Ti2CN4 (P-3m1)

This crystal was built from Hf2CN4 (P-3m1; itself a constructed crystal) by replacing Hf by Ti.

Method
We optimised the atoms and lattice with plane-wave r2SCAN in VASP, keeping the symmetry. We then ran G0W0@r2SCAN (VASP) on the result.

Computing times, on virtual CPUs of a shared Intel Xeon server
Method | k-points | One run
r2SCAN (VASP) | 8×8×3 | not given
GLLB-SC (GPAW) | 8×8×3 | 72 s on 2 CPUs
HLE17 (VASP) | 8×8×3 | not given
PBE0 (Quantum ESPRESSO) | 4×4×2 | not given
HSE06 (VASP) | 4×4×2 | not given
G0W0@r2SCAN (VASP) | 6×6×2 | not given
QSGW (VASP) | 3×3×1 | not given
RPA@r2SCAN (VASP) | n/a | not given
One run is the wall time to compute the 7-atom cell from scratch, at fixed geometry with those k-points, plus any analysis of its bands, orbitals and charges, which differs between methods. The RPA's time for a cell covers about twenty starts of its program, on the primitive cell and several k-meshes, which count as one run.

The G0W0@r2SCAN gap is rough, as its basis and k-mesh aren't fully converged. The formation energy's elemental references include diamond-cubic C. A mobility here is the drift mobility that phonons alone allow, with no impurities, defects or alloy disorder; a Hall mobility can be 0.6 to 2 times that. It is from the Boltzmann equation at the r2SCAN geometry, with bands fitted to a separate HSE06 run and spin–orbit coupling added. The phonons and couplings are PBEsol's, as the program for them takes no meta-GGA. The phonons are adjusted to match the speeds of sound and zone-centre vibrations of r2SCAN (VASP), and PBEsol's permittivity is lowered by a rule tuned to measured ones. In tests with r2SCAN the mobility was 0.7 to 1.2 times the highest measured one for the purest crystals (Si, Ge, GaAs and InP). Across 33 crystals this ratio was typically 1.3, as it was with PBEsol, and between 0.8 and 5 in four cases out of five. A change of under about 10% can be numerical.

Structure
Trigonal, P-3m1 (No. 164), with a = 3.303 Å, c = 7.796 Å
C 1a (0, 0, 0)
N 2c (0, 0, 0.157), 2d (2/3, 1/3, 0.397)
Ti 2d (1/3, 2/3, 0.339)

Properties
Property | Method and value
Band gap (eV) | r2SCAN gives 1.13, G0W0@r2SCAN gives 1.81
Formation energy (eV/atom) | r2SCAN gives −1.069
Volume per atom (Å³) | r2SCAN gives 10.52
Electron mobility at 300 K (mean over directions), in cm²/(V s) | r2SCAN gives 26.4

In r2SCAN the gap is indirect; the valence edge is mainly N p; the conduction edge is mainly Ti d. QSGW tends to overestimate gaps. The self-consistent QSGW in the program VASP gives a band gap of 2.30 eV. PBE0 typically makes a semiconductor's gap 0.5 eV too wide. The hybrid PBE0 in the program Quantum ESPRESSO disagrees on the band gap, giving 2.61 eV. RPA@r2SCAN in the program VASP disagrees on the formation energy, giving −0.790 eV/atom.

Stability
At 0 K, r2SCAN finds no imaginary vibration at the zone centre, though the machine-learned potential MACE-MPA-0 finds it unstable against strain. The RPA's numerical error is about 5 meV per atom in a crystal with a clear gap and 15 in one without, or at times three times that, so it doesn't resolve smaller differences. In RPA@r2SCAN (VASP), at the r2SCAN geometry, this crystal's formation energy from the elements is −0.790 eV/atom.